Relaxed structures: Pm-3m LiTl(110) on Fm-3m Cu(110)

1 cell of LiTl(110) on 2 of Cu(110), with [001] along [001]; the film is strained by +4.1% and +4.1% in the plane and −2.1% along its normal. The learned potential PET-MAD placed the film on the substrate, for up to three pairs of terminations. DFT then relaxed up to 6 Å on each side of the interface, with the rest of the substrate held and the rest of the film rigid, and the same atoms of each slab alone.

The interface (20 Cu, 5 Li and 5 Tl atoms), relaxed in r2SCAN+rVV10:
30
Lattice="0 3.5694 0 -5.0479 0 0 0 0 35.84" pbc="T T F"
Cu -3.782 1.783 6.586
Cu -1.258 1.783 6.586
Cu -5.044 3.568 7.721
Cu -2.52 3.568 7.721
Cu -3.781 1.785 9.019
Cu -1.257 1.785 9.019
Cu -5.046 0 10.254
Cu -2.523 0 10.254
Cu -3.786 1.785 11.492
Cu -1.262 1.785 11.492
Cu -2.53 0 12.75
Cu -0.004 0 12.75
Cu -3.797 1.785 14.006
Cu -1.273 1.785 14.002
Cu -2.542 0.001 15.245
Cu -0.015 0 15.245
Cu -3.809 1.786 16.541
Cu -1.285 1.786 16.531
Cu -2.534 0.001 17.707
Cu -0.041 0.002 17.708
Li -1.287 1.797 19.359
Tl -3.814 0.039 20.021
Tl -1.298 0.025 22.082
Li -3.826 1.814 22.296
Tl -3.817 0.032 24.567
Li -1.293 1.816 24.567
Li -3.82 1.817 26.823
Tl -1.3 0.028 26.99
Tl -3.835 0.026 29.202
Li -1.307 1.815 29.31

The strained slab of Pm-3m LiTl(110) alone (5 Li and 5 Tl atoms), relaxed in r2SCAN+rVV10:
10
Lattice="0 3.5694 0 -5.0479 0 0 0 0 23.04" pbc="T T F"
Li -1.311 1.815 6.812
Tl -3.837 0.032 6.895
Tl -1.314 0.029 9.153
Li -3.838 1.817 9.273
Tl -3.818 0.032 11.525
Li -1.294 1.817 11.525
Li -3.821 1.817 13.781
Tl -1.302 0.029 13.948
Tl -3.836 0.026 16.16
Li -1.309 1.815 16.268
